Relaxed structures from a DFT study of an adlayer of atomic Al on Ru(0001)

They can include metastable forms and reference structures, such as a clean host or a free molecule. Learned potentials proposed many of the starting structures, and made any amorphous part.

A slab (AlRu64), relaxed in rev-vdW-DF2 with the first 32 atoms held:
65
Lattice="10.8425 0 0 -5.4212 9.3898 0 0 0 22.5" pbc="T T F"
Ru 0 1.565 6
Ru 2.711 1.565 6
Ru 5.421 1.565 6
Ru 8.132 1.565 6
Ru -1.355 3.912 6
Ru 1.355 3.912 6
Ru 4.066 3.912 6
Ru 6.777 3.912 6
Ru -2.711 6.26 6
Ru 0 6.26 6
Ru 2.711 6.26 6
Ru 5.421 6.26 6
Ru -4.066 8.607 6
Ru -1.355 8.607 6
Ru 1.355 8.607 6
Ru 4.066 8.607 6
Ru 1.355 0.783 8.138
Ru 4.066 0.783 8.138
Ru 6.777 0.783 8.138
Ru 9.487 0.783 8.138
Ru 0 3.13 8.138
Ru 2.711 3.13 8.138
Ru 5.421 3.13 8.138
Ru 8.132 3.13 8.138
Ru -1.355 5.477 8.138
Ru 1.355 5.477 8.138
Ru 4.066 5.477 8.138
Ru 6.777 5.477 8.138
Ru -2.711 7.825 8.138
Ru 0 7.825 8.138
Ru 2.711 7.825 8.138
Ru 5.421 7.825 8.138
Ru 0.007 1.557 10.282
Ru 2.717 1.56 10.271
Ru 5.427 1.561 10.27
Ru 8.138 1.561 10.268
Ru -1.345 3.904 10.26
Ru 1.354 3.905 10.261
Ru 4.071 3.909 10.268
Ru 6.782 3.91 10.27
Ru -2.707 6.262 10.259
Ru 0.005 6.257 10.28
Ru 2.717 6.264 10.261
Ru 5.428 6.257 10.271
Ru -4.065 8.607 10.283
Ru -1.355 8.603 10.259
Ru 1.367 8.602 10.26
Ru 4.076 8.606 10.282
Ru 1.365 0.786 12.336
Ru 4.067 0.779 12.333
Ru 6.78 0.782 12.332
Ru 9.484 0.784 12.335
Ru 0.004 3.119 12.336
Ru 2.711 3.131 12.332
Ru 5.422 3.13 12.328
Ru 8.134 3.127 12.332
Ru 4.065 5.477 12.332
Ru 6.78 5.478 12.333
Ru -2.715 7.827 12.337
Ru 2.722 7.827 12.337
Ru 5.423 7.815 12.336
Ru -1.433 5.43 12.356
Ru 1.435 5.432 12.354
Ru 0.003 7.916 12.356
Al 0 6.26 14.208

A slab (AlRu64), relaxed in rev-vdW-DF2 with the first 32 atoms held:
65
Lattice="10.8425 0 0 -5.4212 9.3898 0 0 0 22.5" pbc="T T F"
Ru 0 1.565 6
Ru 2.711 1.565 6
Ru 5.421 1.565 6
Ru 8.132 1.565 6
Ru -1.355 3.912 6
Ru 1.355 3.912 6
Ru 4.066 3.912 6
Ru 6.777 3.912 6
Ru -2.711 6.26 6
Ru 0 6.26 6
Ru 2.711 6.26 6
Ru 5.421 6.26 6
Ru -4.066 8.607 6
Ru -1.355 8.607 6
Ru 1.355 8.607 6
Ru 4.066 8.607 6
Ru 1.355 0.783 8.138
Ru 4.066 0.783 8.138
Ru 6.777 0.783 8.138
Ru 9.487 0.783 8.138
Ru 0 3.13 8.138
Ru 2.711 3.13 8.138
Ru 5.421 3.13 8.138
Ru 8.132 3.13 8.138
Ru -1.355 5.477 8.138
Ru 1.355 5.477 8.138
Ru 4.066 5.477 8.138
Ru 6.777 5.477 8.138
Ru -2.711 7.825 8.138
Ru 0 7.825 8.138
Ru 2.711 7.825 8.138
Ru 5.421 7.825 8.138
Ru 0.005 1.562 10.271
Ru 2.716 1.561 10.27
Ru 5.427 1.557 10.253
Ru 8.139 1.559 10.27
Ru -1.347 3.909 10.27
Ru 1.359 3.908 10.271
Ru 4.071 3.909 10.264
Ru 6.779 3.911 10.265
Ru -2.701 6.259 10.253
Ru 0.007 6.258 10.275
Ru 2.712 6.259 10.254
Ru 5.427 6.257 10.264
Ru -4.06 8.605 10.27
Ru -1.347 8.602 10.274
Ru 1.36 8.603 10.276
Ru 4.072 8.606 10.271
Ru 1.359 0.78 12.331
Ru 4.061 0.779 12.33
Ru 6.786 0.784 12.329
Ru 9.486 0.781 12.333
Ru 0 3.132 12.333
Ru 2.709 3.129 12.336
Ru 8.136 3.128 12.335
Ru -1.352 5.469 12.329
Ru 1.355 5.469 12.329
Ru -2.71 7.831 12.33
Ru 0.002 7.824 12.333
Ru 2.718 7.83 12.329
Ru 5.422 7.827 12.336
Ru 5.425 3.064 12.36
Ru 4.014 5.507 12.359
Ru 6.836 5.508 12.36
Al 5.428 4.692 14.252

A slab (Al4Ru64), relaxed in rev-vdW-DF2 with the first 32 atoms held:
68
Lattice="10.8425 0 0 -5.4212 9.3898 0 0 0 22.5" pbc="T T F"
Ru 0 1.565 6
Ru 2.711 1.565 6
Ru 5.421 1.565 6
Ru 8.132 1.565 6
Ru -1.355 3.912 6
Ru 1.355 3.912 6
Ru 4.066 3.912 6
Ru 6.777 3.912 6
Ru -2.711 6.26 6
Ru 0 6.26 6
Ru 2.711 6.26 6
Ru 5.421 6.26 6
Ru -4.066 8.607 6
Ru -1.355 8.607 6
Ru 1.355 8.607 6
Ru 4.066 8.607 6
Ru 1.355 0.783 8.138
Ru 4.066 0.783 8.138
Ru 6.777 0.783 8.138
Ru 9.487 0.783 8.138
Ru 0 3.13 8.138
Ru 2.711 3.13 8.138
Ru 5.421 3.13 8.138
Ru 8.132 3.13 8.138
Ru -1.355 5.477 8.138
Ru 1.355 5.477 8.138
Ru 4.066 5.477 8.138
Ru 6.777 5.477 8.138
Ru -2.711 7.825 8.138
Ru 0 7.825 8.138
Ru 2.711 7.825 8.138
Ru 5.421 7.825 8.138
Ru 0.002 1.562 10.263
Ru 2.724 1.556 10.261
Ru 5.424 1.562 10.263
Ru 8.139 1.559 10.272
Ru -1.349 3.907 10.272
Ru 1.358 3.91 10.263
Ru 4.08 3.903 10.261
Ru 6.779 3.91 10.262
Ru -2.708 6.257 10.263
Ru 0.007 6.254 10.272
Ru 2.713 6.257 10.263
Ru 5.435 6.25 10.261
Ru -4.052 8.598 10.261
Ru -1.353 8.604 10.263
Ru 1.362 8.602 10.272
Ru 4.068 8.605 10.264
Ru 6.781 0.782 12.33
Ru 9.488 0.784 12.33
Ru 0.001 3.131 12.33
Ru 8.137 3.129 12.33
Ru -1.351 5.476 12.33
Ru 1.356 5.479 12.33
Ru 0.005 7.824 12.33
Ru 2.711 7.826 12.33
Ru 4.133 0.745 12.364
Ru 1.314 0.807 12.367
Ru 5.488 3.093 12.364
Ru 2.669 3.155 12.367
Ru 6.843 5.44 12.364
Ru 4.024 5.502 12.366
Ru -2.644 7.788 12.364
Ru 5.379 7.849 12.367
Al 2.684 1.58 14.367
Al 4.04 3.927 14.367
Al 5.394 6.276 14.367
Al -4.094 8.623 14.367

A slab (Al4Ru64), relaxed in rev-vdW-DF2 with the first 32 atoms held:
68
Lattice="10.8425 0 0 -5.4212 9.3898 0 0 0 22.5" pbc="T T F"
Ru 0 1.565 6
Ru 2.711 1.565 6
Ru 5.421 1.565 6
Ru 8.132 1.565 6
Ru -1.355 3.912 6
Ru 1.355 3.912 6
Ru 4.066 3.912 6
Ru 6.777 3.912 6
Ru -2.711 6.26 6
Ru 0 6.26 6
Ru 2.711 6.26 6
Ru 5.421 6.26 6
Ru -4.066 8.607 6
Ru -1.355 8.607 6
Ru 1.355 8.607 6
Ru 4.066 8.607 6
Ru 1.355 0.783 8.138
Ru 4.066 0.783 8.138
Ru 6.777 0.783 8.138
Ru 9.487 0.783 8.138
Ru 0 3.13 8.138
Ru 2.711 3.13 8.138
Ru 5.421 3.13 8.138
Ru 8.132 3.13 8.138
Ru -1.355 5.477 8.138
Ru 1.355 5.477 8.138
Ru 4.066 5.477 8.138
Ru 6.777 5.477 8.138
Ru -2.711 7.825 8.138
Ru 0 7.825 8.138
Ru 2.711 7.825 8.138
Ru 5.421 7.825 8.138
Ru 2.716 1.571 10.244
Ru 8.133 1.57 10.246
Ru 6.786 3.904 10.245
Ru -1.339 8.599 10.242
Ru 0.001 1.565 10.254
Ru 5.437 1.567 10.265
Ru -1.341 3.913 10.287
Ru 1.361 3.91 10.282
Ru 4.07 3.908 10.275
Ru -2.706 6.249 10.252
Ru 0.009 6.256 10.281
Ru 2.719 6.257 10.277
Ru 5.431 6.25 10.255
Ru -4.064 8.603 10.253
Ru 1.357 8.599 10.274
Ru 4.068 8.612 10.257
Ru 4.029 0.758 12.338
Ru 0.001 3.135 12.342
Ru 8.153 3.141 12.327
Ru 2.71 3.153 12.335
Ru -1.346 5.476 12.341
Ru 1.361 5.479 12.336
Ru 4.065 5.468 12.338
Ru 0.022 7.802 12.338
Ru 2.704 7.826 12.339
Ru 6.835 0.744 12.36
Ru 1.374 0.827 12.354
Ru 9.46 0.799 12.365
Ru 5.423 3.196 12.364
Ru 6.778 5.439 12.366
Ru -2.662 7.812 12.351
Ru 5.383 7.796 12.367
Al 0.004 0.037 14.341
Al 5.37 1.526 14.261
Al -4.022 7.019 14.341
Al 2.762 0.02 14.391

A slab (Al4Ru64), relaxed in rev-vdW-DF2 with the first 32 atoms held:
68
Lattice="10.8425 0 0 -5.4212 9.3898 0 0 0 22.5" pbc="T T F"
Ru 0 1.565 6
Ru 2.711 1.565 6
Ru 5.421 1.565 6
Ru 8.132 1.565 6
Ru -1.355 3.912 6
Ru 1.355 3.912 6
Ru 4.066 3.912 6
Ru 6.777 3.912 6
Ru -2.711 6.26 6
Ru 0 6.26 6
Ru 2.711 6.26 6
Ru 5.421 6.26 6
Ru -4.066 8.607 6
Ru -1.355 8.607 6
Ru 1.355 8.607 6
Ru 4.066 8.607 6
Ru 1.355 0.783 8.138
Ru 4.066 0.783 8.138
Ru 6.777 0.783 8.138
Ru 9.487 0.783 8.138
Ru 0 3.13 8.138
Ru 2.711 3.13 8.138
Ru 5.421 3.13 8.138
Ru 8.132 3.13 8.138
Ru -1.355 5.477 8.138
Ru 1.355 5.477 8.138
Ru 4.066 5.477 8.138
Ru 6.777 5.477 8.138
Ru -2.711 7.825 8.138
Ru 0 7.825 8.138
Ru 2.711 7.825 8.138
Ru 5.421 7.825 8.138
Ru 2.72 1.557 10.249
Ru 6.787 3.898 10.239
Ru 4.058 8.611 10.248
Ru 0.007 1.552 10.27
Ru 5.422 1.562 10.273
Ru 8.135 1.56 10.285
Ru -1.356 3.908 10.27
Ru 1.363 3.913 10.262
Ru 4.074 3.907 10.277
Ru -2.694 6.254 10.273
Ru 0.002 6.265 10.272
Ru 2.717 6.261 10.265
Ru 5.431 6.255 10.265
Ru -4.062 8.61 10.272
Ru -1.335 8.608 10.254
Ru 1.367 8.603 10.281
Ru 4.079 0.779 12.334
Ru 6.777 0.783 12.336
Ru 9.486 0.785 12.333
Ru 0.005 3.128 12.333
Ru 8.139 3.117 12.337
Ru 6.782 5.434 12.347
Ru 1.352 5.476 12.332
Ru 0.018 7.827 12.334
Ru 2.708 7.824 12.335
Ru 1.364 0.835 12.376
Ru 2.642 3.096 12.361
Ru 5.494 3.09 12.357
Ru -1.295 5.44 12.373
Ru 4.046 5.52 12.38
Ru 5.377 7.829 12.361
Ru -2.669 7.851 12.359
Al 4.014 3.86 14.278
Al -2.665 6.229 14.321
Al -4.082 8.651 14.331
Al 5.426 6.262 14.406

A slab (Al4Ru64), relaxed in rev-vdW-DF2 with the first 32 atoms held:
68
Lattice="10.8425 0 0 -5.4212 9.3898 0 0 0 22.5" pbc="T T F"
Ru 0 1.565 6
Ru 2.711 1.565 6
Ru 5.421 1.565 6
Ru 8.132 1.565 6
Ru -1.355 3.912 6
Ru 1.355 3.912 6
Ru 4.066 3.912 6
Ru 6.777 3.912 6
Ru -2.711 6.26 6
Ru 0 6.26 6
Ru 2.711 6.26 6
Ru 5.421 6.26 6
Ru -4.066 8.607 6
Ru -1.355 8.607 6
Ru 1.355 8.607 6
Ru 4.066 8.607 6
Ru 1.355 0.783 8.138
Ru 4.066 0.783 8.138
Ru 6.777 0.783 8.138
Ru 9.487 0.783 8.138
Ru 0 3.13 8.138
Ru 2.711 3.13 8.138
Ru 5.421 3.13 8.138
Ru 8.132 3.13 8.138
Ru -1.355 5.477 8.138
Ru 1.355 5.477 8.138
Ru 4.066 5.477 8.138
Ru 6.777 5.477 8.138
Ru -2.711 7.825 8.138
Ru 0 7.825 8.138
Ru 2.711 7.825 8.138
Ru 5.421 7.825 8.138
Ru 2.728 1.567 10.248
Ru 8.126 1.565 10.246
Ru 0.006 1.567 10.274
Ru 5.428 1.56 10.295
Ru -1.351 3.903 10.265
Ru 1.366 3.904 10.265
Ru 4.08 3.907 10.273
Ru 6.773 3.905 10.276
Ru 5.427 6.238 10.253
Ru -2.705 6.261 10.261
Ru 0.007 6.254 10.272
Ru 2.719 6.26 10.263
Ru -4.048 8.601 10.258
Ru -1.35 8.609 10.27
Ru 1.366 8.611 10.269
Ru 4.062 8.601 10.258
Ru 4.072 0.778 12.336
Ru 6.781 0.784 12.338
Ru 2.721 3.134 12.331
Ru 5.428 3.116 12.347
Ru 8.129 3.131 12.33
Ru -1.355 5.468 12.333
Ru 1.36 5.468 12.335
Ru 0.004 7.821 12.329
Ru 5.424 7.831 12.314
Ru 1.402 0.791 12.361
Ru 9.445 0.787 12.365
Ru 0.008 3.196 12.374
Ru 4.01 5.443 12.363
Ru 6.844 5.445 12.363
Ru -2.657 7.798 12.378
Ru 2.672 7.8 12.379
Al -0.001 1.63 14.316
Al 5.421 6.178 14.314
Al -3.988 8.619 14.371
Al 3.995 8.62 14.378

A slab (Al6Ru64), relaxed in rev-vdW-DF2 with the first 32 atoms held:
70
Lattice="10.8425 0 0 -5.4212 9.3898 0 0 0 22.5" pbc="T T F"
Ru 0 1.565 6
Ru 2.711 1.565 6
Ru 5.421 1.565 6
Ru 8.132 1.565 6
Ru -1.355 3.912 6
Ru 1.355 3.912 6
Ru 4.066 3.912 6
Ru 6.777 3.912 6
Ru -2.711 6.26 6
Ru 0 6.26 6
Ru 2.711 6.26 6
Ru 5.421 6.26 6
Ru -4.066 8.607 6
Ru -1.355 8.607 6
Ru 1.355 8.607 6
Ru 4.066 8.607 6
Ru 1.355 0.783 8.138
Ru 4.066 0.783 8.138
Ru 6.777 0.783 8.138
Ru 9.487 0.783 8.138
Ru 0 3.13 8.138
Ru 2.711 3.13 8.138
Ru 5.421 3.13 8.138
Ru 8.132 3.13 8.138
Ru -1.355 5.477 8.138
Ru 1.355 5.477 8.138
Ru 4.066 5.477 8.138
Ru 6.777 5.477 8.138
Ru -2.711 7.825 8.138
Ru 0 7.825 8.138
Ru 2.711 7.825 8.138
Ru 5.421 7.825 8.138
Ru -2.702 6.263 10.25
Ru -1.354 8.598 10.25
Ru 0.008 1.564 10.265
Ru 2.723 1.561 10.259
Ru 5.436 1.552 10.251
Ru 8.133 1.564 10.258
Ru -1.349 3.917 10.275
Ru 1.356 3.914 10.255
Ru 4.07 3.91 10.26
Ru 6.795 3.906 10.251
Ru 0.006 6.256 10.295
Ru 2.71 6.258 10.255
Ru 5.431 6.251 10.259
Ru -4.051 8.599 10.269
Ru 1.355 8.599 10.275
Ru 4.071 8.601 10.265
Ru 9.487 0.783 12.326
Ru -0.003 3.13 12.33
Ru 5.415 3.133 12.333
Ru -1.345 5.485 12.34
Ru 1.353 5.479 12.331
Ru -0.002 7.812 12.34
Ru 2.709 7.827 12.33
Ru 6.833 0.739 12.365
Ru 1.332 0.811 12.374
Ru 4.068 0.753 12.357
Ru 2.682 3.146 12.381
Ru 8.198 3.103 12.365
Ru 4.038 5.494 12.381
Ru 6.804 5.49 12.357
Ru -2.66 7.796 12.365
Ru 5.385 7.831 12.374
Al 5.457 1.465 14.354
Al 2.695 1.555 14.42
Al 6.881 3.932 14.354
Al 3.997 3.952 14.425
Al 5.422 6.279 14.42
Al -4.182 8.674 14.388

A slab (Al6Ru64), relaxed in rev-vdW-DF2 with the first 32 atoms held:
70
Lattice="10.8425 0 0 -5.4212 9.3898 0 0 0 22.5" pbc="T T F"
Ru 0 1.565 6
Ru 2.711 1.565 6
Ru 5.421 1.565 6
Ru 8.132 1.565 6
Ru -1.355 3.912 6
Ru 1.355 3.912 6
Ru 4.066 3.912 6
Ru 6.777 3.912 6
Ru -2.711 6.26 6
Ru 0 6.26 6
Ru 2.711 6.26 6
Ru 5.421 6.26 6
Ru -4.066 8.607 6
Ru -1.355 8.607 6
Ru 1.355 8.607 6
Ru 4.066 8.607 6
Ru 1.355 0.783 8.138
Ru 4.066 0.783 8.138
Ru 6.777 0.783 8.138
Ru 9.487 0.783 8.138
Ru 0 3.13 8.138
Ru 2.711 3.13 8.138
Ru 5.421 3.13 8.138
Ru 8.132 3.13 8.138
Ru -1.355 5.477 8.138
Ru 1.355 5.477 8.138
Ru 4.066 5.477 8.138
Ru 6.777 5.477 8.138
Ru -2.711 7.825 8.138
Ru 0 7.825 8.138
Ru 2.711 7.825 8.138
Ru 5.421 7.825 8.138
Ru 8.14 1.546 10.26
Ru 0.001 1.56 10.252
Ru 2.719 1.56 10.256
Ru 5.435 1.56 10.251
Ru -1.354 3.912 10.257
Ru 1.361 3.914 10.251
Ru 4.076 3.914 10.251
Ru 6.788 3.91 10.256
Ru 2.72 6.25 10.281
Ru -2.703 6.251 10.255
Ru 0.02 6.262 10.26
Ru 5.418 6.261 10.26
Ru -4.062 8.597 10.251
Ru -1.344 8.598 10.251
Ru 1.357 8.606 10.28
Ru 4.079 8.605 10.281
Ru 6.795 0.76 12.337
Ru 9.477 0.762 12.337
Ru 1.368 5.497 12.337
Ru 4.065 5.498 12.338
Ru 0.029 7.82 12.337
Ru 2.714 7.822 12.329
Ru 5.404 7.816 12.338
Ru 1.333 0.762 12.362
Ru 4.099 0.763 12.364
Ru 0.015 3.121 12.372
Ru 5.415 3.12 12.372
Ru 8.135 3.085 12.361
Ru 2.718 3.159 12.362
Ru -1.315 5.498 12.361
Ru 6.749 5.494 12.361
Ru -2.705 7.835 12.372
Al 1.329 2.363 14.39
Al 4.107 2.363 14.392
Al -1.309 3.887 14.372
Al 6.736 3.886 14.373
Al -2.707 6.309 14.374
Al -2.705 9.345 14.393

A slab (Al6Ru64), relaxed in rev-vdW-DF2 with the first 32 atoms held:
70
Lattice="10.8425 0 0 -5.4212 9.3898 0 0 0 22.5" pbc="T T F"
Ru 0 1.565 6
Ru 2.711 1.565 6
Ru 5.421 1.565 6
Ru 8.132 1.565 6
Ru -1.355 3.912 6
Ru 1.355 3.912 6
Ru 4.066 3.912 6
Ru 6.777 3.912 6
Ru -2.711 6.26 6
Ru 0 6.26 6
Ru 2.711 6.26 6
Ru 5.421 6.26 6
Ru -4.066 8.607 6
Ru -1.355 8.607 6
Ru 1.355 8.607 6
Ru 4.066 8.607 6
Ru 1.355 0.783 8.138
Ru 4.066 0.783 8.138
Ru 6.777 0.783 8.138
Ru 9.487 0.783 8.138
Ru 0 3.13 8.138
Ru 2.711 3.13 8.138
Ru 5.421 3.13 8.138
Ru 8.132 3.13 8.138
Ru -1.355 5.477 8.138
Ru 1.355 5.477 8.138
Ru 4.066 5.477 8.138
Ru 6.777 5.477 8.138
Ru -2.711 7.825 8.138
Ru 0 7.825 8.138
Ru 2.711 7.825 8.138
Ru 5.421 7.825 8.138
Ru 8.127 1.553 10.22
Ru 5.417 6.248 10.22
Ru 0.006 1.561 10.263
Ru 2.731 1.567 10.252
Ru 5.434 1.557 10.277
Ru -1.349 3.907 10.265
Ru 1.36 3.905 10.272
Ru 4.072 3.913 10.278
Ru 6.782 3.906 10.268
Ru -2.704 6.256 10.263
Ru 0.02 6.262 10.252
Ru 2.723 6.252 10.277
Ru -4.06 8.602 10.265
Ru -1.351 8.6 10.272
Ru 1.362 8.608 10.278
Ru 4.071 8.601 10.268
Ru 4.082 0.785 12.332
Ru 6.772 0.772 12.338
Ru 2.726 3.134 12.331
Ru 1.371 5.48 12.331
Ru 4.062 5.467 12.338
Ru 6.751 5.499 12.35
Ru 0.016 7.829 12.331
Ru 1.402 0.805 12.365
Ru 9.461 0.805 12.35
Ru 0.028 3.14 12.397
Ru 5.374 3.092 12.367
Ru 8.14 3.085 12.352
Ru -1.309 5.5 12.365
Ru -2.682 7.835 12.397
Ru 2.663 7.787 12.367
Ru 5.43 7.78 12.352
Al 6.744 3.894 14.313
Al 4.034 8.59 14.313
Al 0.041 1.573 14.407
Al -1.322 3.942 14.406
Al -2.671 6.267 14.406
Al -4.032 8.638 14.406

A slab (Al6Ru64), relaxed in rev-vdW-DF2 with the first 32 atoms held:
70
Lattice="10.8425 0 0 -5.4212 9.3898 0 0 0 22.5" pbc="T T F"
Ru 0 1.565 6
Ru 2.711 1.565 6
Ru 5.421 1.565 6
Ru 8.132 1.565 6
Ru -1.355 3.912 6
Ru 1.355 3.912 6
Ru 4.066 3.912 6
Ru 6.777 3.912 6
Ru -2.711 6.26 6
Ru 0 6.26 6
Ru 2.711 6.26 6
Ru 5.421 6.26 6
Ru -4.066 8.607 6
Ru -1.355 8.607 6
Ru 1.355 8.607 6
Ru 4.066 8.607 6
Ru 1.355 0.783 8.138
Ru 4.066 0.783 8.138
Ru 6.777 0.783 8.138
Ru 9.487 0.783 8.138
Ru 0 3.13 8.138
Ru 2.711 3.13 8.138
Ru 5.421 3.13 8.138
Ru 8.132 3.13 8.138
Ru -1.355 5.477 8.138
Ru 1.355 5.477 8.138
Ru 4.066 5.477 8.138
Ru 6.777 5.477 8.138
Ru -2.711 7.825 8.138
Ru 0 7.825 8.138
Ru 2.711 7.825 8.138
Ru 5.421 7.825 8.138
Ru -0.01 1.56 10.247
Ru 2.73 1.554 10.248
Ru 1.355 3.924 10.247
Ru 5.424 6.258 10.232
Ru 8.138 1.549 10.26
Ru 5.431 1.559 10.271
Ru -1.354 3.912 10.259
Ru 4.077 3.914 10.257
Ru 6.782 3.908 10.259
Ru 2.719 6.247 10.281
Ru -2.704 6.257 10.259
Ru 0.017 6.262 10.26
Ru -4.062 8.597 10.257
Ru -1.345 8.602 10.271
Ru 1.359 8.605 10.283
Ru 4.081 8.606 10.281
Ru 1.365 0.821 12.329
Ru 4.087 0.77 12.335
Ru 6.779 0.77 12.335
Ru 9.47 0.762 12.339
Ru 2.682 3.102 12.329
Ru 1.364 5.502 12.339
Ru 6.755 5.49 12.343
Ru 0.012 7.83 12.335
Ru 2.724 7.817 12.337
Ru 0.024 3.116 12.367
Ru 5.424 3.086 12.379
Ru 8.127 3.083 12.375
Ru -1.317 5.505 12.375
Ru 4.069 5.532 12.379
Ru -2.671 7.844 12.379
Ru 5.376 7.795 12.379
Al 1.371 2.337 14.416
Al 3.925 3.779 14.35
Al -1.278 3.868 14.375
Al 6.752 3.915 14.389
Al -2.725 6.28 14.388
Al -4.021 8.797 14.351

A slab (Al8Ru64), relaxed in rev-vdW-DF2 with the first 32 atoms held:
72
Lattice="10.8425 0 0 -5.4212 9.3898 0 0 0 22.5" pbc="T T F"
Ru 0 1.565 6
Ru 2.711 1.565 6
Ru 5.421 1.565 6
Ru 8.132 1.565 6
Ru -1.355 3.912 6
Ru 1.355 3.912 6
Ru 4.066 3.912 6
Ru 6.777 3.912 6
Ru -2.711 6.26 6
Ru 0 6.26 6
Ru 2.711 6.26 6
Ru 5.421 6.26 6
Ru -4.066 8.607 6
Ru -1.355 8.607 6
Ru 1.355 8.607 6
Ru 4.066 8.607 6
Ru 1.355 0.783 8.138
Ru 4.066 0.783 8.138
Ru 6.777 0.783 8.138
Ru 9.487 0.783 8.138
Ru 0 3.13 8.138
Ru 2.711 3.13 8.138
Ru 5.421 3.13 8.138
Ru 8.132 3.13 8.138
Ru -1.355 5.477 8.138
Ru 1.355 5.477 8.138
Ru 4.066 5.477 8.138
Ru 6.777 5.477 8.138
Ru -2.711 7.825 8.138
Ru 0 7.825 8.138
Ru 2.711 7.825 8.138
Ru 5.421 7.825 8.138
Ru 8.14 1.555 10.248
Ru 1.353 3.918 10.244
Ru 6.79 3.903 10.242
Ru -1.343 8.598 10.235
Ru 0.001 1.562 10.26
Ru 2.722 1.559 10.261
Ru 5.427 1.558 10.255
Ru -1.342 3.908 10.274
Ru 4.079 3.909 10.261
Ru -2.704 6.26 10.258
Ru 0.016 6.26 10.271
Ru 2.717 6.26 10.267
Ru 5.42 6.26 10.251
Ru -4.055 8.597 10.265
Ru 1.353 8.606 10.285
Ru 4.066 8.604 10.261
Ru 9.483 0.772 12.331
Ru 1.361 5.485 12.332
Ru 0.016 7.818 12.339
Ru 2.7 7.829 12.335
Ru 1.335 0.79 12.385
Ru 4.059 0.75 12.354
Ru 6.829 0.753 12.369
Ru 0.043 3.108 12.378
Ru 5.43 3.127 12.36
Ru 8.132 3.097 12.354
Ru 2.685 3.155 12.369
Ru -1.324 5.509 12.366
Ru 4.042 5.485 12.377
Ru 6.776 5.473 12.35
Ru -2.679 7.83 12.366
Ru 5.392 7.841 12.377
Al -1.295 3.883 14.342
Al 5.412 1.382 14.366
Al 2.647 1.6 14.419
Al 6.819 3.854 14.429
Al 3.969 3.955 14.44
Al -2.617 6.319 14.418
Al 5.321 6.322 14.427
Al -4.1 8.629 14.427

A slab (Al8Ru64), relaxed in rev-vdW-DF2 with the first 32 atoms held:
72
Lattice="10.8425 0 0 -5.4212 9.3898 0 0 0 22.5" pbc="T T F"
Ru 0 1.565 6
Ru 2.711 1.565 6
Ru 5.421 1.565 6
Ru 8.132 1.565 6
Ru -1.355 3.912 6
Ru 1.355 3.912 6
Ru 4.066 3.912 6
Ru 6.777 3.912 6
Ru -2.711 6.26 6
Ru 0 6.26 6
Ru 2.711 6.26 6
Ru 5.421 6.26 6
Ru -4.066 8.607 6
Ru -1.355 8.607 6
Ru 1.355 8.607 6
Ru 4.066 8.607 6
Ru 1.355 0.783 8.138
Ru 4.066 0.783 8.138
Ru 6.777 0.783 8.138
Ru 9.487 0.783 8.138
Ru 0 3.13 8.138
Ru 2.711 3.13 8.138
Ru 5.421 3.13 8.138
Ru 8.132 3.13 8.138
Ru -1.355 5.477 8.138
Ru 1.355 5.477 8.138
Ru 4.066 5.477 8.138
Ru 6.777 5.477 8.138
Ru -2.711 7.825 8.138
Ru 0 7.825 8.138
Ru 2.711 7.825 8.138
Ru 5.421 7.825 8.138
Ru 2.712 1.564 10.248
Ru 5.438 1.555 10.235
Ru 4.068 3.912 10.248
Ru 6.794 3.903 10.235
Ru -2.693 6.25 10.234
Ru 5.423 6.259 10.248
Ru -4.064 8.606 10.248
Ru -1.338 8.597 10.235
Ru 0.001 1.564 10.273
Ru 8.141 1.56 10.266
Ru -1.347 3.908 10.265
Ru 1.357 3.911 10.272
Ru 0.008 6.255 10.266
Ru 2.712 6.259 10.271
Ru 1.364 8.602 10.266
Ru 4.067 8.607 10.272
Ru 4.087 0.77 12.308
Ru 9.504 0.773 12.341
Ru 0.017 3.12 12.341
Ru 5.443 3.118 12.308
Ru 1.373 5.468 12.341
Ru 6.798 5.465 12.308
Ru -2.689 7.812 12.308
Ru 2.727 7.814 12.341
Ru 1.336 0.794 12.391
Ru 6.794 0.772 12.396
Ru 2.692 3.141 12.392
Ru 8.15 3.119 12.395
Ru -1.337 5.467 12.396
Ru 4.047 5.489 12.391
Ru 0.018 7.815 12.395
Ru 5.402 7.836 12.392
Al 5.345 0.045 14.43
Al 2.806 1.51 14.397
Al 6.702 2.391 14.429
Al 4.161 3.858 14.396
Al 8.057 4.737 14.43
Al 5.516 6.206 14.396
Al -1.432 7.086 14.43
Al -3.971 8.553 14.397
